Relaxed point defects in LiHoW2O8 (C2/c)

Each is one defect in a periodic cell, named by the atoms that it adds and removes. Nearby atoms may have rearranged, and its site needn't be the most stable one. Unless it was free, the lattice is the bulk crystal's, which may come from another functional.

One W vacancy (Ho8Li8O64W15), relaxed in r2SCAN:
95
Lattice="-0.4373 0 10.0837 9.1179 0 14.9493 9.1179 11.2528 14.9493" pbc="T T T"
O 1.086 0.589 5.669
O 3.397 3.355 6.83
O 3.217 0.428 7.666
Li 4.498 3.772 8.696
W 1.911 1.041 8.957
O 3.14 2.236 9.517
O 5.864 0.494 9.907
O 5.794 6.245 10.321
O 0.916 0.598 10.493
O 5.605 3.477 10.486
Ho 4.416 1.525 11.176
W 6.67 4.615 11.328
O 3.217 3.452 11.997
O 3.069 0.51 12.775
O 5.704 5.046 12.857
O 5.626 2.176 12.953
O 2.276 1.402 13.537
W 6.862 1.046 13.58
Li 4.379 3.873 13.718
W 6.567 6.703 13.841
O 2.969 2.045 14.394
O 7.953 2.186 14.394
O 7.824 7.808 14.465
O 5.592 0.433 14.935
O 7.741 5.188 14.998
O 5.605 6.211 15.377
O 5.362 3.429 15.538
Li 8.945 1.738 16.022
Ho 9.069 7.118 16.173
Ho 4.167 1.393 16.334
W 6.444 4.572 16.342
O 7.869 9.063 16.93
O 7.742 3.482 16.959
O 7.659 0.602 17.076
O 10.395 5.135 17.401
O 7.64 6.075 17.547
O 10.273 10.532 17.712
O 5.499 5.023 17.891
O 10.292 7.742 17.928
O 5.436 2.141 18.007
W 6.731 1.055 18.623
Ho 8.852 4.263 18.727
Li 8.967 9.462 18.736
W 6.312 6.708 18.869
O 7.835 2.222 19.374
O 7.562 7.832 19.481
O 10.269 6.059 19.906
O 7.526 5.264 20.087
O 10.214 3.432 20.273
O 9.988 9.102 20.509
W 11.418 4.523 21.019
Li 8.882 1.88 21.204
Ho 8.826 7.179 21.195
W 10.936 10.405 21.275
O 12.435 9.089 21.885
O 7.505 3.509 22.013
O 12.313 6.175 22.044
O 7.624 9.098 21.971
O 7.398 0.61 22.138
O 10.177 5.082 22.392
O 7.394 6.118 22.562
O 10.09 7.722 22.93
O 10.233 10.583 23.026
O 9.916 2.145 23.07
W 11.356 6.637 23.565
Ho 13.54 9.829 23.676
Ho 8.752 4.104 23.784
Li 8.745 9.41 23.776
O 12.405 7.821 24.361
O 12.196 5.015 24.573
O 10.04 6.013 24.915
O 12.251 10.949 25.144
O 14.836 9.125 25.374
O 9.828 8.986 25.49
O 9.961 3.422 25.557
W 11.234 4.562 26.114
Li 13.475 7.56 26.196
W 10.788 10.181 26.383
O 12.161 9.174 27.02
O 12.072 6.222 27.071
O 14.808 10.81 27.378
O 14.583 7.818 27.976
W 11.129 6.658 28.629
Ho 13.357 9.754 28.772
O 12.216 7.783 29.444
O 16.867 10.664 29.532
O 11.984 5.012 29.595
O 14.67 9.061 30.433
O 12.136 10.691 30.377
W 15.902 10.186 31.06
Li 13.229 7.525 31.251
O 14.623 10.811 32.415
O 14.346 7.82 32.997
O 16.644 10.688 34.564
W 15.651 10.224 36.1
